Relaxed structures from a DFT study of CH2 adsorbed on Al-terminated θ-CuAl2(001) precovered with 4.1 CH3 per nm²

They can include metastable forms and reference structures, such as a clean host or a free molecule. Learned potentials proposed many of the starting structures, and made any amorphous part.

A slab (Al64C7Cu24H20), relaxed in rev-vdW-DF2 with the first 48 atoms held:
115
Lattice="12.0884 0 0 0 12.0884 0 0 0 22.5" pbc="T T F"
Al 3.979 0.957 6
Al 10.023 0.957 6
Al 0.957 2.065 6
Al 7.001 2.065 6
Al 5.088 3.979 6
Al 11.132 3.979 6
Al 2.065 5.088 6
Al 8.11 5.088 6
Al 3.979 7.001 6
Al 10.023 7.001 6
Al 0.957 8.11 6
Al 7.001 8.11 6
Al 5.088 10.023 6
Al 11.132 10.023 6
Al 2.065 11.132 6
Al 8.11 11.132 6
Cu 0 0 7.218
Cu 6.044 0 7.218
Cu 3.022 3.022 7.218
Cu 9.066 3.022 7.218
Cu 0 6.044 7.218
Cu 6.044 6.044 7.218
Cu 3.022 9.066 7.218
Cu 9.066 9.066 7.218
Al 2.065 0.957 8.435
Al 8.11 0.957 8.435
Al 5.088 2.065 8.435
Al 11.132 2.065 8.435
Al 0.957 3.979 8.435
Al 7.001 3.979 8.435
Al 3.979 5.088 8.435
Al 10.023 5.088 8.435
Al 2.065 7.001 8.435
Al 8.11 7.001 8.435
Al 5.088 8.11 8.435
Al 11.132 8.11 8.435
Al 0.957 10.023 8.435
Al 7.001 10.023 8.435
Al 3.979 11.132 8.435
Al 10.023 11.132 8.435
Cu 0 0 9.653
Cu 6.044 0 9.653
Cu 3.022 3.022 9.653
Cu 9.066 3.022 9.653
Cu 0 6.044 9.653
Cu 6.044 6.044 9.653
Cu 3.022 9.066 9.653
Cu 9.066 9.066 9.653
Al 11.153 3.93 10.724
Al 6.979 8.159 10.723
Al 0.988 2.021 10.807
Al 6.959 2.102 10.782
Al 5.055 3.999 10.789
Al 0.99 8.089 10.789
Al 11.174 9.986 10.781
Al 5.056 10.068 10.807
Al 3.955 0.948 10.902
Al 10.04 0.963 10.869
Al 2.075 5.106 10.856
Al 8.1 5.075 10.873
Al 3.969 6.983 10.856
Al 10.032 7.013 10.873
Al 2.09 11.141 10.901
Al 8.093 11.125 10.869
Cu 2.978 3.023 12.124
Cu 9.055 3.021 12.133
Cu 6.047 6.004 12.124
Cu 12.084 6.084 12.124
Cu 3.065 9.067 12.124
Cu 9.077 9.067 12.132
Cu 0.038 0.01 12.177
Cu 6.007 12.078 12.178
Al 0.653 3.851 12.942
Al 5.391 8.237 12.942
Al 8.122 0.937 13.033
Al 5.253 2.296 13.017
Al 10.004 5.1 13.032
Al 8.127 6.989 13.031
Al 0.791 9.793 13.016
Al 10.014 11.148 13.034
Al 4.08 4.979 13.233
Al 1.958 7.114 13.236
Al 1.625 1.4 13.5
Al 4.421 10.688 13.501
Al 10.839 1.895 13.603
Al 7.199 4.172 13.581
Al 10.931 7.918 13.581
Al 7.294 10.192 13.603
C 3.021 6.046 14.528
H 2.384 5.412 15.169
H 3.66 6.68 15.167
C 2.01 1.316 15.445
C 4.037 10.769 15.447
C 10.545 1.768 15.579
C 7.411 4.334 15.562
C 10.708 7.754 15.562
C 7.593 10.318 15.579
H 3.089 1.319 15.653
H 2.958 10.768 15.656
H 9.476 1.736 15.84
H 8.663 10.325 15.838
H 1.559 0.445 15.941
H 1.577 2.225 15.893
H 8.363 4.785 15.883
H 9.705 7.427 15.877
H 4.468 9.859 15.893
H 4.49 11.639 15.944
H 11.023 0.869 15.998
H 7.336 3.333 16.019
H 6.589 4.947 15.97
H 11.442 7.034 15.96
H 10.911 8.73 16.032
H 7.137 11.229 15.997
H 10.989 2.647 16.075
H 7.13 9.451 16.079

A slab (Al64C7Cu24H20), relaxed in rev-vdW-DF2 with the first 48 atoms held:
115
Lattice="12.0884 0 0 0 12.0884 0 0 0 22.5" pbc="T T F"
Al 3.979 0.957 6
Al 10.023 0.957 6
Al 0.957 2.065 6
Al 7.001 2.065 6
Al 5.088 3.979 6
Al 11.132 3.979 6
Al 2.065 5.088 6
Al 8.11 5.088 6
Al 3.979 7.001 6
Al 10.023 7.001 6
Al 0.957 8.11 6
Al 7.001 8.11 6
Al 5.088 10.023 6
Al 11.132 10.023 6
Al 2.065 11.132 6
Al 8.11 11.132 6
Cu 0 0 7.218
Cu 6.044 0 7.218
Cu 3.022 3.022 7.218
Cu 9.066 3.022 7.218
Cu 0 6.044 7.218
Cu 6.044 6.044 7.218
Cu 3.022 9.066 7.218
Cu 9.066 9.066 7.218
Al 2.065 0.957 8.435
Al 8.11 0.957 8.435
Al 5.088 2.065 8.435
Al 11.132 2.065 8.435
Al 0.957 3.979 8.435
Al 7.001 3.979 8.435
Al 3.979 5.088 8.435
Al 10.023 5.088 8.435
Al 2.065 7.001 8.435
Al 8.11 7.001 8.435
Al 5.088 8.11 8.435
Al 11.132 8.11 8.435
Al 0.957 10.023 8.435
Al 7.001 10.023 8.435
Al 3.979 11.132 8.435
Al 10.023 11.132 8.435
Cu 0 0 9.653
Cu 6.044 0 9.653
Cu 3.022 3.022 9.653
Cu 9.066 3.022 9.653
Cu 0 6.044 9.653
Cu 6.044 6.044 9.653
Cu 3.022 9.066 9.653
Cu 9.066 9.066 9.653
Al 9.969 0.925 10.741
Al 3.951 0.925 10.812
Al 0.973 2.065 10.843
Al 5.059 3.97 10.812
Al 11.127 3.985 10.808
Al 2.102 5.129 10.837
Al 8.136 5.136 10.818
Al 10.002 6.996 10.843
Al 1.016 8.098 10.838
Al 6.992 8.13 10.771
Al 5.07 10.049 10.842
Al 11.159 10.034 10.809
Al 2.113 11.162 10.798
Al 7.011 2.003 10.884
Al 3.966 6.99 10.869
Al 8.077 11.117 10.862
Cu 0.043 0.054 12.121
Cu 9.033 3.03 12.095
Cu 6.019 6.018 12.118
Cu 0.013 6.111 12.135
Cu 3.066 9.077 12.146
Cu 9.043 9.107 12.113
Cu 2.978 3.022 12.15
Cu 6.084 12.027 12.205
Al 5.08 2.01 13.03
Al 6.937 3.881 12.961
Al 0.813 3.997 13.015
Al 5.334 8.2 12.992
Al 11.157 8.287 13.003
Al 0.961 10.107 13.045
Al 9.881 11.375 12.975
Al 11.009 2.071 13.098
Al 10.097 5.006 13.193
Al 8.026 7.119 13.189
Al 1.596 1.414 13.547
Al 4.37 4.651 13.49
Al 1.649 7.471 13.51
Al 4.446 10.692 13.525
Al 7.987 1.17 13.578
Al 7.286 10.142 13.601
C 9.048 6.048 14.515
H 8.399 5.415 15.146
H 9.681 6.673 15.17
C 1.861 1.315 15.515
C 7.75 1.585 15.525
C 4.16 4.828 15.457
C 1.919 7.314 15.471
C 4.076 10.834 15.475
C 7.643 10.158 15.573
H 7.946 2.648 15.738
H 3 10.842 15.698
H 2.924 1.304 15.796
H 3.115 4.76 15.788
H 4.589 5.764 15.842
H 2.976 7.372 15.761
H 8.694 10.378 15.812
H 6.736 1.351 15.886
H 4.713 3.99 15.912
H 1.494 6.386 15.881
H 1.393 8.163 15.936
H 4.53 11.728 15.929
H 1.377 0.432 15.959
H 1.405 2.213 15.96
H 7.409 9.153 15.966
H 4.515 9.948 15.96
H 8.462 0.985 16.114
H 7.012 10.882 16.108

A slab (Al64C7Cu24H20), relaxed in rev-vdW-DF2 with the first 48 atoms held:
115
Lattice="12.0884 0 0 0 12.0884 0 0 0 22.5" pbc="T T F"
Al 3.979 0.957 6
Al 10.023 0.957 6
Al 0.957 2.065 6
Al 7.001 2.065 6
Al 5.088 3.979 6
Al 11.132 3.979 6
Al 2.065 5.088 6
Al 8.11 5.088 6
Al 3.979 7.001 6
Al 10.023 7.001 6
Al 0.957 8.11 6
Al 7.001 8.11 6
Al 5.088 10.023 6
Al 11.132 10.023 6
Al 2.065 11.132 6
Al 8.11 11.132 6
Cu 0 0 7.218
Cu 6.044 0 7.218
Cu 3.022 3.022 7.218
Cu 9.066 3.022 7.218
Cu 0 6.044 7.218
Cu 6.044 6.044 7.218
Cu 3.022 9.066 7.218
Cu 9.066 9.066 7.218
Al 2.065 0.957 8.435
Al 8.11 0.957 8.435
Al 5.088 2.065 8.435
Al 11.132 2.065 8.435
Al 0.957 3.979 8.435
Al 7.001 3.979 8.435
Al 3.979 5.088 8.435
Al 10.023 5.088 8.435
Al 2.065 7.001 8.435
Al 8.11 7.001 8.435
Al 5.088 8.11 8.435
Al 11.132 8.11 8.435
Al 0.957 10.023 8.435
Al 7.001 10.023 8.435
Al 3.979 11.132 8.435
Al 10.023 11.132 8.435
Cu 0 0 9.653
Cu 6.044 0 9.653
Cu 3.022 3.022 9.653
Cu 9.066 3.022 9.653
Cu 0 6.044 9.653
Cu 6.044 6.044 9.653
Cu 3.022 9.066 9.653
Cu 9.066 9.066 9.653
Al 8.178 5.149 10.71
Al 3.963 0.925 10.831
Al 9.971 0.904 10.753
Al 0.956 2.076 10.8
Al 5.096 4.001 10.808
Al 0.983 8.051 10.815
Al 6.976 8.151 10.826
Al 11.135 9.976 10.753
Al 5.056 10.057 10.798
Al 2.083 11.136 10.845
Al 7.054 2.049 10.868
Al 11.115 4.012 10.919
Al 2.09 5.116 10.87
Al 3.947 7.001 10.874
Al 10.085 7.04 10.876
Al 8.07 11.091 10.882
Cu 3.075 3.041 12.135
Cu 9.101 3.004 12.115
Cu 5.988 6.1 12.136
Cu 2.971 9.06 12.12
Cu 9.058 9.059 12.146
Cu 0.013 12.054 12.087
Cu 12.065 6.029 12.218
Cu 6.105 12.081 12.162
Al 0.655 9.865 12.947
Al 5.256 2.134 12.959
Al 8.268 6.785 12.968
Al 5.223 8.334 13.015
Al 9.885 11.305 12.996
Al 11.137 1.983 13.083
Al 0.931 3.843 13.06
Al 7.139 4.082 13.057
Al 1.997 1.018 13.193
Al 4.144 10.99 13.256
Al 4.464 4.66 13.54
Al 1.614 7.411 13.493
Al 8.026 1.161 13.565
Al 10.16 4.836 13.587
Al 10.836 7.93 13.605
Al 7.194 10.203 13.557
C 3.039 12.053 14.518
H 2.388 11.415 15.14
H 3.648 0.607 15.178
C 2.045 7.287 15.426
C 7.752 1.557 15.512
C 10.364 4.492 15.548
C 4.241 4.761 15.512
C 7.403 10.179 15.544
H 3.126 7.317 15.614
C 10.539 7.974 15.582
H 7.742 2.636 15.73
H 10.254 3.425 15.795
H 3.19 4.699 15.826
H 6.808 1.127 15.881
H 4.773 3.897 15.942
H 11.346 4.826 15.92
H 4.678 5.675 15.938
H 1.631 6.387 15.905
H 9.53 7.65 15.876
H 1.594 8.168 15.91
H 10.671 9.015 15.92
H 7.412 9.126 15.87
H 8.32 10.658 15.917
H 6.538 10.669 16.019
H 8.572 1.105 16.094
H 9.59 5.049 16.1
H 11.268 7.349 16.119

A slab (Al64C7Cu24H20), relaxed in rev-vdW-DF2 with the first 48 atoms held:
115
Lattice="12.0884 0 0 0 12.0884 0 0 0 22.5" pbc="T T F"
Al 3.979 0.957 6
Al 10.023 0.957 6
Al 0.957 2.065 6
Al 7.001 2.065 6
Al 5.088 3.979 6
Al 11.132 3.979 6
Al 2.065 5.088 6
Al 8.11 5.088 6
Al 3.979 7.001 6
Al 10.023 7.001 6
Al 0.957 8.11 6
Al 7.001 8.11 6
Al 5.088 10.023 6
Al 11.132 10.023 6
Al 2.065 11.132 6
Al 8.11 11.132 6
Cu 0 0 7.218
Cu 6.044 0 7.218
Cu 3.022 3.022 7.218
Cu 9.066 3.022 7.218
Cu 0 6.044 7.218
Cu 6.044 6.044 7.218
Cu 3.022 9.066 7.218
Cu 9.066 9.066 7.218
Al 2.065 0.957 8.435
Al 8.11 0.957 8.435
Al 5.088 2.065 8.435
Al 11.132 2.065 8.435
Al 0.957 3.979 8.435
Al 7.001 3.979 8.435
Al 3.979 5.088 8.435
Al 10.023 5.088 8.435
Al 2.065 7.001 8.435
Al 8.11 7.001 8.435
Al 5.088 8.11 8.435
Al 11.132 8.11 8.435
Al 0.957 10.023 8.435
Al 7.001 10.023 8.435
Al 3.979 11.132 8.435
Al 10.023 11.132 8.435
Cu 0 0 9.653
Cu 6.044 0 9.653
Cu 3.022 3.022 9.653
Cu 9.066 3.022 9.653
Cu 0 6.044 9.653
Cu 6.044 6.044 9.653
Cu 3.022 9.066 9.653
Cu 9.066 9.066 9.653
Al 3.942 0.944 10.735
Al 8.158 5.124 10.716
Al 9.959 0.905 10.775
Al 5.073 4.002 10.83
Al 2.096 5.142 10.839
Al 10.075 7.024 10.84
Al 0.993 8.072 10.836
Al 11.146 9.977 10.783
Al 2.05 11.133 10.782
Al 8.071 11.089 10.804
Al 0.969 2.066 10.867
Al 7.011 2.056 10.874
Al 11.108 4.017 10.895
Al 3.961 7.012 10.872
Al 6.979 8.123 10.86
Al 5.071 10.034 10.883
Cu 12.085 0.008 12.124
Cu 9.064 2.983 12.126
Cu 5.993 6.068 12.145
Cu 9.086 9.025 12.11
Cu 6.059 12.082 12.129
Cu 3.025 3.056 12.151
Cu 12.068 6.085 12.21
Cu 3.002 9.085 12.153
Al 8.309 6.723 12.939
Al 5.114 2.038 13.029
Al 11.132 2.064 13.032
Al 0.906 3.944 13.023
Al 7.059 3.985 13.04
Al 0.72 9.948 13.002
Al 9.87 11.257 13.016
Al 3.713 11.421 12.985
Al 5.111 8.183 13.145
Al 7.249 10.238 13.31
Al 1.609 7.471 13.533
Al 7.954 1.098 13.561
Al 1.827 1.207 13.609
Al 4.443 4.64 13.56
Al 10.185 4.819 13.606
Al 10.85 7.968 13.589
C 6.144 9.152 14.537
H 6.744 8.47 15.163
H 5.497 9.771 15.182
C 7.748 1.399 15.528
C 4.203 4.765 15.529
C 1.962 7.281 15.479
C 1.663 1.351 15.595
C 10.356 4.489 15.574
C 10.499 8.031 15.558
H 3.034 7.311 15.719
H 7.41 2.409 15.804
H 10.186 3.43 15.823
H 3.149 4.708 15.833
H 9.443 7.838 15.803
H 7.027 0.675 15.944
H 0.884 2.047 15.94
H 4.636 5.686 15.945
H 1.537 6.359 15.902
H 10.75 9.044 15.917
H 1.444 0.354 16.012
H 8.718 1.22 16.021
H 2.628 1.683 16.013
H 4.731 3.909 15.98
H 11.352 4.771 15.952
H 1.481 8.137 15.979
H 9.608 5.09 16.116
H 11.116 7.313 16.117

A slab (Al64C6Cu24H18), relaxed in rev-vdW-DF2 with the first 48 atoms held:
112
Lattice="12.0884 0 0 0 12.0884 0 0 0 22.5" pbc="T T F"
Al 3.979 0.957 6
Al 10.023 0.957 6
Al 0.957 2.065 6
Al 7.001 2.065 6
Al 5.088 3.979 6
Al 11.132 3.979 6
Al 2.065 5.088 6
Al 8.11 5.088 6
Al 3.979 7.001 6
Al 10.023 7.001 6
Al 0.957 8.11 6
Al 7.001 8.11 6
Al 5.088 10.023 6
Al 11.132 10.023 6
Al 2.065 11.132 6
Al 8.11 11.132 6
Cu 0 0 7.218
Cu 6.044 0 7.218
Cu 3.022 3.022 7.218
Cu 9.066 3.022 7.218
Cu 0 6.044 7.218
Cu 6.044 6.044 7.218
Cu 3.022 9.066 7.218
Cu 9.066 9.066 7.218
Al 2.065 0.957 8.435
Al 8.11 0.957 8.435
Al 5.088 2.065 8.435
Al 11.132 2.065 8.435
Al 0.957 3.979 8.435
Al 7.001 3.979 8.435
Al 3.979 5.088 8.435
Al 10.023 5.088 8.435
Al 2.065 7.001 8.435
Al 8.11 7.001 8.435
Al 5.088 8.11 8.435
Al 11.132 8.11 8.435
Al 0.957 10.023 8.435
Al 7.001 10.023 8.435
Al 3.979 11.132 8.435
Al 10.023 11.132 8.435
Cu 0 0 9.653
Cu 6.044 0 9.653
Cu 3.022 3.022 9.653
Cu 9.066 3.022 9.653
Cu 0 6.044 9.653
Cu 6.044 6.044 9.653
Cu 3.022 9.066 9.653
Cu 9.066 9.066 9.653
Al 11.157 3.928 10.735
Al 6.974 8.162 10.733
Al 0.988 2.025 10.813
Al 6.982 2.079 10.774
Al 5.088 3.97 10.773
Al 2.068 5.094 10.823
Al 3.974 6.996 10.823
Al 0.957 8.118 10.772
Al 11.151 10.009 10.773
Al 5.056 10.064 10.814
Al 3.963 0.943 10.91
Al 10.039 0.964 10.866
Al 8.106 5.07 10.873
Al 10.026 7.017 10.873
Al 2.083 11.148 10.909
Al 8.094 11.124 10.866
Cu 2.995 3.01 12.135
Cu 9.071 3.018 12.132
Cu 6.057 5.991 12.125
Cu 12.073 6.096 12.125
Cu 3.05 9.081 12.136
Cu 9.062 9.069 12.13
Cu 0.029 0.021 12.174
Cu 6.016 12.066 12.175
Al 8.122 0.939 13.045
Al 5.288 2.308 13.01
Al 0.694 3.889 12.973
Al 10.008 5.102 13.035
Al 8.122 6.986 13.031
Al 5.351 8.198 12.973
Al 0.757 9.778 13.008
Al 10.015 11.143 13.047
Al 3.949 5.117 13.107
Al 2.083 6.983 13.113
Al 1.622 1.401 13.502
Al 4.428 10.683 13.508
Al 10.851 1.906 13.595
Al 7.224 4.162 13.588
Al 10.905 7.927 13.589
Al 7.285 10.178 13.596
C 1.992 1.29 15.448
C 4.066 10.786 15.456
C 10.55 1.781 15.571
C 7.404 4.342 15.57
C 10.699 7.731 15.569
C 7.597 10.298 15.571
H 3.069 1.319 15.664
H 2.991 10.759 15.677
H 9.482 1.726 15.829
H 8.668 10.298 15.823
H 1.561 0.397 15.922
H 1.53 2.177 15.91
H 8.291 4.903 15.901
H 11.393 6.959 15.94
H 9.683 7.454 15.888
H 4.527 9.895 15.912
H 4.502 11.675 15.933
H 11.046 0.895 15.997
H 7.446 3.338 16.024
H 6.51 4.85 15.968
H 7.149 11.21 15.996
H 10.972 2.672 16.065
H 10.963 8.682 16.06
H 7.132 9.431 16.071
